Relaxed surfaces of K2SnPdS4 (I4/mcm)

Miller indices refer to the conventional cell with roughly a = 7.7 Å, c = 13.6 Å. A slab's termination, or an adsorbate's site, needn't be the most stable one. Unless it was free, the lattice is the bulk crystal's, which may come from another functional.

A (110) slab (8 K, 4 Pd, 16 S and 4 Sn atoms), relaxed in r2SCAN+rVV10 with the first 8 atoms held:
32
Lattice="8.5835 0 0 -1.9153 8.3671 0 0 0 26.2592" pbc="T T F"
S 6.303 5.238 12.167
S 3.7 7.313 12.167
K 0 0 13.13
K 5.959 2.092 13.13
K 3.334 4.184 13.13
K 0.709 6.275 13.13
S 2.969 1.055 14.093
S 0.366 3.129 14.093
K 3.39 4.254 8.205
K 6.612 8.297 8.205
S 6.288 5.25 8.712
S 3.714 7.301 8.712
Sn 7.602 4.202 10.419
Sn 2.4 8.348 10.419
S 7.888 1.818 10.502
Pd 1.667 2.092 10.541
S 4.029 2.365 10.502
S 1.406 4.456 10.502
Pd 5.001 6.275 10.452
S 0.012 8.095 10.502
S 6.684 0.271 15.823
Pd 1.667 2.092 15.825
S 5.233 3.913 15.823
Sn 7.622 4.186 15.773
S 2.647 5.974 15.823
Pd 5.001 6.275 15.832
S -1.228 6.576 15.823
Sn 2.38 8.364 15.773
S 3.003 1.027 17.533
S 0.332 3.156 17.533
K 5.959 2.092 18.225
K 0.709 6.275 18.225

A (100) slab (12 K, 6 Pd, 24 S and 6 Sn atoms), relaxed in r2SCAN+rVV10:
48
Lattice="7.5655 0 0 0 13.4251 0 0 0 25.5463" pbc="T T F"
S 1.255 1.644 7.782
S 6.311 5.068 7.782
S 6.311 8.357 7.782
S 1.255 11.781 7.782
Sn 0 3.356 8.887
Sn 0 10.069 8.887
Pd 0.024 0 8.977
K 3.783 3.356 8.964
Pd 7.542 6.713 8.977
K 3.783 10.069 8.964
K 3.697 0 9.179
K 3.868 6.713 9.179
S 6.324 1.678 10.118
S 1.241 5.034 10.118
S 1.241 8.391 10.118
S 6.324 11.747 10.118
S 2.552 1.669 11.587
S 5.014 5.043 11.587
S 5.014 8.382 11.587
S 2.552 11.756 11.587
K 0 0 12.773
Pd 3.783 0 12.773
K 0 3.356 12.773
Sn 3.783 3.356 12.773
K 0 6.713 12.773
Pd 3.783 6.713 12.773
K 0 10.069 12.773
Sn 3.783 10.069 12.773
S 5.014 1.669 13.959
S 2.552 5.043 13.959
S 2.552 8.382 13.959
S 5.014 11.756 13.959
S 1.241 1.678 15.429
S 6.324 5.034 15.429
S 6.324 8.391 15.429
S 1.241 11.747 15.429
K 3.868 0 16.368
K 3.697 6.713 16.368
Pd 7.542 0 16.569
K 3.783 3.356 16.582
Pd 0.024 6.713 16.569
K 3.783 10.069 16.582
Sn 0 3.356 16.659
Sn 0 10.069 16.659
S 6.311 1.644 17.764
S 1.255 5.068 17.764
S 1.255 8.357 17.764
S 6.311 11.781 17.764

A (110) slab (8 K, 4 Pd, 16 S and 4 Sn atoms), relaxed in r2SCAN+rVV10 with the first 16 atoms held:
32
Lattice="8.5835 0 0 -1.9153 8.3671 0 0 0 25.2962" pbc="T T F"
Sn 4.292 0 10.455
S 7.882 1.79 10.455
Pd 1.667 2.092 10.455
S 4.035 2.393 10.455
Sn -0.958 4.184 10.455
S 1.432 4.468 10.455
Pd 5.001 6.275 10.455
S -0.014 8.083 10.455
S 6.303 5.238 12.167
S 3.7 7.313 12.167
K 0 0 13.13
K 5.959 2.092 13.13
K 3.334 4.184 13.13
K 0.709 6.275 13.13
S 2.969 1.055 14.093
S 0.366 3.129 14.093
K 5.959 2.092 7.96
K 0.709 6.275 7.96
K 3.485 4.373 8.28
K 6.517 8.177 8.28
S 6.44 5.129 8.541
S 3.563 7.422 8.541
S 6.675 0.258 15.68
S 5.243 3.925 15.68
S 2.656 5.987 15.68
Pd 5.001 6.275 15.677
S -1.238 6.564 15.68
Pd 1.667 2.092 15.788
Sn 4.287 0.004 15.875
Sn -0.953 4.18 15.875
S 2.903 1.107 17.47
S 0.431 3.077 17.47
